Relaxed structures: P42/mnm V8N(100) on Pm-3m KMgH3(100)

4 cells of V8N(100) on 6 of KMgH3(100), with [001] along [011]; the film is strained by −2.8% and −4.9% in the plane and +4.4% along its normal. The learned potential PET-MAD placed the film on the substrate, for up to three pairs of terminations. DFT then relaxed up to 6 Å on each side of the interface, with the rest of the substrate held and the rest of the film rigid, and the same atoms of each slab alone.

The strained slab of P42/mnm V8N(100) alone (12 N and 96 V atoms), relaxed in r2SCAN+rVV10:
108
Lattice="3.9735 3.9735 0 -11.9205 11.9205 0 0 0 25.92" pbc="T T F"
V -7.485 12.816 6.549
V -1.034 4.693 6.573
V -3.038 5.346 6.551
V 0.953 6.681 6.571
V -1.05 7.332 6.55
V -8.82 8.825 6.573
V -9.474 10.831 6.551
V -6.836 10.814 6.571
V -4.907 6.683 8.099
V -2.92 8.669 8.099
V -10.811 12.699 8.1
V -8.824 14.685 8.099
V 0.648 3.155 8.384
V 2.635 5.142 8.383
V -5.297 9.13 8.383
V -3.31 11.117 8.385
V -1.79 3.578 8.617
V 0.197 5.565 8.617
V -7.707 9.582 8.617
V -5.72 11.569 8.617
V -2.252 6.066 8.723
V -0.265 8.053 8.723
V -8.207 12.03 8.723
V -6.221 14.017 8.723
N -4.044 5.88 9.587
N -2.057 7.867 9.586
N -10.008 11.836 9.587
N -8.021 13.823 9.586
V -0.27 2.1 10.617
V 1.717 4.087 10.617
V -3.76 7.57 10.586
V -6.228 8.063 10.617
V -1.774 9.557 10.585
V -4.241 10.05 10.616
V -9.711 13.54 10.585
V -7.724 15.526 10.585
V -0.702 4.514 10.791
V 1.285 6.501 10.791
V -6.658 10.479 10.791
V -4.671 12.466 10.791
V -3.119 4.932 11.006
V -1.132 6.918 11.006
V -9.061 10.909 11.006
V -7.075 12.896 11.005
V 0.881 2.94 12.715
V 2.868 4.927 12.715
V -5.079 8.9 12.715
V -3.093 10.887 12.715
V -4.698 6.536 12.952
V -2.711 8.522 12.952
V -10.658 12.496 12.952
V -8.671 14.483 12.952
V -1.726 3.553 13.071
V 0.261 5.54 13.071
V -2.267 6.082 13.069
V -0.281 8.068 13.069
V -7.686 9.513 13.071
V -5.699 11.5 13.071
V -8.228 12.042 13.069
V -6.241 14.029 13.069
N -0.049 3.864 14.11
N 1.937 5.851 14.11
N -6.01 9.824 14.11
N -4.023 11.811 14.11
V -0.351 2.179 15.129
V 1.635 4.166 15.129
V -3.768 7.586 15.149
V -6.312 8.14 15.129
V -1.782 9.572 15.149
V -4.325 10.126 15.129
V -9.729 13.546 15.149
V -7.742 15.533 15.149
V -3.327 5.155 15.278
V -1.341 7.142 15.278
V -9.288 11.116 15.278
V -7.301 13.102 15.278
V -0.965 4.781 15.512
V 1.021 6.768 15.512
V -6.926 10.742 15.512
V -4.939 12.728 15.512
V -4.889 6.718 17.208
V -2.903 8.705 17.208
V -10.85 12.678 17.208
V -8.863 14.665 17.208
V 0.655 3.161 17.345
V 2.642 5.148 17.345
V -5.305 9.122 17.345
V -3.318 11.108 17.345
V -1.791 3.62 17.582
V 0.196 5.607 17.582
V -2.383 6.197 17.579
V -0.396 8.183 17.579
V -7.751 9.581 17.582
V -5.765 11.567 17.582
V -8.343 12.157 17.579
V -6.356 14.143 17.579
N -3.917 5.743 18.74
N -1.93 7.73 18.74
N -9.877 11.703 18.74
N -7.891 13.69 18.74
V -0.36 2.187 19.334
V 1.627 4.174 19.334
V -3.817 7.63 19.301
V -6.32 8.148 19.334
V -1.83 9.617 19.301
V -4.334 10.134 19.334
V -9.777 13.591 19.301
V -7.79 15.577 19.301
